Relaxed structures: amorphous Zn52Sn33W15 oxide

A learned potential made each cell by melting and quenching, and DFT then relaxed it at 0 K.

A cell of the glass, with its volume free (O64Sn13W6Zn20), relaxed in r2SCAN+rVV10:
103
Lattice="10.9362 0 0 0 10.9362 0 0 0 10.9362" pbc="T T T"
O 10.243 2.343 0.12
O 1.798 4.315 0.079
Zn 9.795 8.299 0.218
O 9.463 5.015 0.305
O 8.076 7.435 0.301
Sn 8.975 0.687 0.793
Zn 6.81 8.942 0.77
O 2.106 9.032 0.827
O 4.997 8.003 0.904
O 6.683 5.265 1.067
W 4.481 1.451 1.595
W 9.847 3.91 1.699
Zn 0.773 9.994 1.675
O 7.776 10.261 1.754
O 4.319 10.618 1.767
O 8.57 2.502 1.867
O 2.949 2.265 2.006
O 4.341 4.452 2.027
Sn 5.166 6.254 2
Sn 2.251 4.288 2.069
O 0.535 5.5 2.148
O 10.333 8.448 2.137
O 10.344 0.215 2.239
Sn 3.44 8.836 2.292
O 0.43 3.062 2.41
O 3.239 6.822 2.577
O 5.698 1.893 2.812
O 9.078 4.676 3.055
O 6.633 7.076 3.055
Zn 9.089 9.716 3.155
Sn 0.063 7.014 3.334
O 1.82 9.549 3.456
Zn 10.688 1.633 3.602
Zn 7.549 2.314 3.561
Zn 4.831 3.9 4.047
O 2.709 4.221 4.03
Zn 7.668 5.735 4.032
O 4.507 8.898 4.033
Zn 6.372 8.685 4.07
O 6.779 3.984 4.292
O 9.31 6.864 4.333
O 1.502 1.031 4.37
O 9.026 1.406 4.505
Zn 3.032 6.176 4.48
O 7.967 9.416 4.755
O 4.831 5.867 4.889
O 1.285 6.723 4.874
O 10.625 9.124 4.878
Zn 2.356 2.655 5.143
W 1.124 10.28 5.11
O 4.289 2.37 5.403
Zn 8.304 0.204 5.9
O 6.719 1.434 5.905
Zn 4.102 8.845 5.943
Zn 7.317 3.243 6.047
Sn 9.079 8.043 5.963
O 0.93 3.509 6.072
O 7.421 6.793 6.116
Zn 0.715 5.455 6.241
O 2.316 9.556 6.185
O 0.087 0.338 6.344
O 5.187 10.396 6.344
O 9.127 3.776 6.383
W 4.988 1.186 6.651
Sn 5.593 6.05 6.696
Sn 10.508 2.483 7.038
O 10.168 6.598 6.996
Zn 8.422 5.359 7.208
O 3.213 0.988 7.32
O 8.879 9.576 7.258
O 6.545 4.468 7.363
O 3.891 5.126 7.402
O 4.858 7.775 7.385
O 9.019 1.328 7.842
O 1.467 5.768 8.144
O 5.628 1.636 8.328
Sn 10.111 10.599 8.467
O 0.556 1.335 8.587
O 2.379 3.33 8.71
O 0.908 9.613 8.665
Sn 2.321 0.1 8.842
O 10.519 3.787 8.842
W 3.11 4.977 8.99
Sn 10.644 5.872 9.018
O 8.691 6.15 8.988
O 3.47 9.512 9.298
Zn 8.835 2.717 9.484
Zn 5.797 3.189 9.517
O 6.123 6.51 9.52
Sn 4.828 8.111 9.454
Zn 6.246 0.331 9.704
O 3.254 6.8 9.748
O 7.482 4.032 9.833
O 6.282 9.416 9.858
O 4.483 4.453 10.013
Zn 1.834 8.243 9.974
Sn 1.077 2.643 10.12
O 7.788 1.26 10.283
O 0.178 7.287 10.256
O 9.771 10.191 10.444
W 7.494 5.818 10.474
O 2.272 1.078 10.577
O 5.169 1.757 10.912

A cell of the glass, with its volume free (O61Sn12W6Zn19), relaxed in r2SCAN+rVV10:
98
Lattice="10.6633 0 0 0 10.6633 0 0 0 10.6633" pbc="T T T"
Sn 9.581 1.312 0.063
O 9.379 5.906 0.106
Zn 7.754 4.449 0.31
O 0.945 7.452 0.325
O 9.385 3.335 0.4
O 3.467 4.618 0.558
O 7.638 1.198 0.731
Sn 5.62 8.785 0.702
O 9.783 9.987 0.672
O 2.843 1.972 0.871
O 1.755 9.849 1.013
Zn 2.585 8.017 1.302
Zn 3.128 0.306 1.715
O 0.854 4.683 1.66
Zn 8.345 9.075 1.682
O 0.021 1.642 1.784
O 6.337 4.49 1.787
Sn 10.502 6.546 1.755
O 6.442 7.26 1.893
O 4.119 9.06 2.061
O 6.537 9.833 2.281
Zn 0.334 10.449 2.306
Zn 2.653 4.8 2.359
O 5.386 1.842 2.586
Sn 10.075 3.383 2.581
Sn 7.251 1.117 2.679
O 9.333 5.277 2.836
O 9.536 8.017 2.769
W 5.937 5.826 2.852
O 1.686 7.098 2.938
O 4.164 5.876 3.085
O 8.171 2.843 3.156
O 3.145 3.327 3.498
O 8.794 0.154 3.556
O 3.561 0.423 3.606
Sn 4.912 9.494 3.868
W 4.384 2.243 4.126
O 0.607 10.373 4.176
O 6.96 5.537 4.3
Zn 8.885 6.138 4.439
O 0.073 2.906 4.49
Zn 9.529 9.02 4.521
O 6.015 0.344 4.715
O 5.767 7.934 4.689
O 3.038 8.815 4.708
O 0.809 5.566 4.799
W 1.951 7.316 4.808
O 5.643 3.22 4.931
Zn 7.569 3.589 4.88
Sn 10.078 1.09 5.141
Zn 2.278 0.07 5.239
O 8.539 7.584 5.6
O 3.569 1.676 5.703
O 0.597 8.05 5.691
O 9.048 4.594 5.785
O 8.271 1.959 5.878
O 3.006 6.394 5.884
O 9.136 10.199 6.142
W 0.207 4.547 6.222
Sn 7.237 0.223 6.299
Sn 6.605 7.381 6.423
O 0.988 0.868 6.505
O 5.66 5.517 6.545
O 1.889 3.794 6.72
Zn 3.575 4.91 6.934
Zn 9.796 7.555 7.163
O 3.969 10.051 7.157
Zn 4.449 1.362 7.346
O 0.144 5.864 7.414
O 6.852 9.21 7.36
O 10.289 3.094 7.509
O 6.272 1.344 7.659
Zn 8.498 2.51 7.761
O 7.744 6.512 7.911
O 4.796 7.564 7.971
Sn 1.268 2.076 8.065
Sn 6.348 4.978 8.313
W 3.977 9.015 8.596
O 3.174 1.842 8.668
O 4.304 4.529 8.686
O 9.779 8.528 8.836
O 2.191 8.849 8.84
Zn 8.158 9.65 8.853
O 8.514 0.897 8.985
O 7.478 3.538 9.005
O 0.521 0.732 9.498
O 1.576 3.526 9.547
Zn 6.678 1.589 9.647
Zn 8.198 7.036 9.753
O 4.92 10.044 9.83
Sn 0.585 9.292 10.039
O 6.44 5.812 10.137
Zn 4.463 5.913 10.208
O 5.133 2.51 10.265
W 3.435 3.025 10.251
Zn 0.143 4.527 10.295
O 4.067 7.726 10.529
O 7.424 8.707 10.49

A cell of the glass, with its volume free (O64Sn13W6Zn20), relaxed in r2SCAN+rVV10:
103
Lattice="10.8937 0 0 0 10.8937 0 0 0 10.8937" pbc="T T T"
Zn 2.991 2.193 0.007
Zn 6.537 3.73 0.041
O 2.326 0.261 0.146
Sn 7.914 0.416 0.317
W 0.594 0.726 0.633
O 10.093 7.494 0.734
O 9.625 1.521 0.844
O 6.763 1.933 0.869
O 2.446 5.315 0.869
Sn 0.784 6.348 1.134
O 7.534 6.516 1.169
O 4.594 9.359 1.173
O 0.245 10.034 1.371
O 4.808 6.515 1.559
O 4.007 2.178 1.715
O 1.94 7.956 1.719
O 6.123 4.293 1.893
Sn 9.302 9.095 1.856
O 7.459 10.025 1.897
O 1.164 1.833 2.13
W 3.288 9.058 2.316
Sn 5.921 2.472 2.581
W 6.413 6.158 2.7
O 0.233 5.397 2.774
Zn 0.361 3.432 2.913
O 9.577 0.031 2.958
O 2.801 10.645 2.997
Sn 2.839 1.903 3.362
O 6.603 7.801 3.397
O 7.911 5.314 3.537
O 9.448 8.057 3.529
Zn 6.606 9.813 3.598
O 3.98 8.253 3.715
O 2.22 3.776 3.833
Zn 9.585 6.155 3.801
O 7.266 1.72 3.882
O 10.199 2.437 4.177
O 4.712 2.572 4.247
O 5.435 5.484 4.189
Zn 1.357 5.464 4.49
W 9.618 0.667 4.598
O 5.325 10.695 4.66
Zn 3.939 4.43 4.914
O 8.189 10.398 5.115
O 2.347 1.277 5.181
O 0.083 10.585 5.207
Zn 7.126 4.947 5.338
O 10.521 5.262 5.33
Zn 8.669 8.366 5.34
Zn 3.558 10.568 5.439
Sn 6.075 1.501 5.532
O 2.796 6.051 5.514
Zn 3.779 7.676 5.583
Zn 10.314 3.385 5.97
O 2.556 9.089 6.041
O 6.783 3.305 6.233
O 8.065 6.469 6.18
O 10.437 7.911 6.226
O 9.41 1.588 6.402
O 4.401 1.105 6.792
O 3.549 3.836 6.813
Sn 0.762 9.379 6.84
O 5.091 7.173 6.907
O 7.387 8.656 6.963
Sn 2.607 2.039 7.08
Sn 9.958 6.16 7.144
Zn 8.046 10.407 7.235
O 6.838 0.913 7.334
Zn 2.5 5.57 7.365
O 0.79 2.864 7.524
O 9.331 4.258 7.47
O 1.517 0.333 7.659
W 6.684 7.108 7.706
O 9.859 10.17 7.75
O 6.71 5.272 8.01
Sn 10.514 1.217 8.094
Sn 7.703 3.362 8.089
O 0.751 5.733 8.085
Zn 4.569 3.987 8.543
Sn 5.264 0.878 8.686
O 9 7.08 8.8
O 1.049 8.73 8.765
O 4.214 10.097 8.928
O 8.926 2 9.106
O 3.553 2.106 9.054
O 6.056 2.78 9.098
Zn 1.108 4.264 9.338
O 3.023 5.057 9.276
Zn 2.373 10.023 9.292
O 6.411 7.684 9.383
Zn 10.136 9.029 9.428
O 0.001 0.284 9.854
O 6.529 10.747 9.905
O 8.207 4.297 10.145
O 5.325 5.099 10.249
O 3.698 7.606 10.15
Zn 5.321 9.101 10.191
O 0.977 2.661 10.51
Zn 9.801 3.138 10.616
Sn 8.803 6.174 10.566
O 10.599 5.115 10.798
O 8.914 9.594 10.781
W 3.92 6.028 10.865

A cell of the glass, with its volume free (O61Sn13W5Zn20), relaxed in r2SCAN+rVV10:
99
Lattice="10.7436 0 0 0 10.7436 0 0 0 10.7436" pbc="T T T"
Zn 5.91 4.737 0.032
Zn 8.381 9.887 0.068
W 1.204 10.575 0.1
Zn 8.727 6.364 0.187
Zn 5.226 7.518 0.481
O 8.505 1.238 0.642
W 8.934 3.003 0.616
O 3.24 10.733 0.577
Sn 2.795 4.819 0.87
O 6.72 6.346 0.999
O 1.135 9.068 1.139
O 1.032 1.285 1.152
O 5.831 10.718 1.281
O 8.563 4.666 1.373
O 4.606 4.142 1.523
O 1.877 6.374 1.711
O 9.407 6.916 1.95
O 4.201 8.378 1.86
O 8.431 9.615 2.007
Zn 7.434 0.745 2.181
O 1.422 3.979 2.214
Zn 10.131 8.712 2.28
O 9.615 2.651 2.433
Sn 4.174 10.403 2.381
O 6.908 2.694 2.544
O 4.304 1.75 2.554
Zn 0.179 5.739 2.669
Sn 7.728 6.048 2.8
Sn 2.446 7.934 2.803
Sn 0.755 2.216 2.962
W 5.248 3.173 3.167
O 2.526 9.891 3.33
Zn 7.177 9.19 3.447
O 0.586 7.69 3.575
O 6.244 4.866 3.655
O 0.148 0.445 3.817
Zn 8.443 3.403 3.832
O 5.293 9.899 3.953
O 3.792 4.237 4.14
O 9.191 5.209 4.053
O 6.883 7.378 4.053
O 7.432 0.404 4.175
O 2.399 1.943 4.305
O 3.426 7.302 4.573
O 0.508 3.357 4.742
Zn 5.08 6.115 4.695
O 5.471 2.394 4.834
O 8.969 9.139 4.925
Zn 1.979 0.032 4.981
Sn 9.287 0.393 4.982
W 2.379 3.626 5.19
Zn 10.662 8.426 5.246
O 8.755 2.321 5.337
O 1.731 5.383 5.309
Sn 5.703 0.491 5.471
Zn 4.3 8.787 5.495
Zn 10.363 5.152 5.636
Zn 7.641 7.883 5.842
O 1.553 9.098 6.023
O 3.769 10.736 6.012
O 6.115 9.104 6.228
Sn 2.024 7.088 6.44
O 10.418 0.732 6.64
O 5.328 6.126 6.601
O 10.677 6.889 6.571
O 2.981 3.222 6.804
O 6.64 0.747 7.192
Sn 9.54 2.61 7.15
O 8.195 6.633 7.231
O 0.007 4.099 7.296
O 3.548 8.077 7.343
Zn 6.78 5.148 7.36
O 7.689 3.519 7.526
O 8.424 9.158 7.737
Zn 2.847 9.971 7.68
O 2.417 5.854 8.008
Sn 6.43 9.408 8.185
W 9.519 7.498 8.346
O 0.124 8.661 8.336
Zn 9.894 10.499 8.264
Sn 4.344 6.513 8.463
O 8.954 1.513 8.691
Sn 7.003 2.044 8.737
Zn 3.758 3.49 8.666
O 4.551 10.053 8.697
O 5.339 4.738 8.848
Zn 0.892 4.743 8.913
O 1.853 0.027 9.156
O 5.824 7.737 9.246
O 10.119 6.062 9.346
O 5.042 2.123 9.379
O 6.916 10.727 9.688
O 2.322 3.854 9.941
O 8.631 8.028 9.944
Sn 4.898 0.369 10.283
O 7.324 3.339 10.345
O 10.276 3.345 10.316
O 10.24 10.392 10.267
O 3.91 6.222 10.513
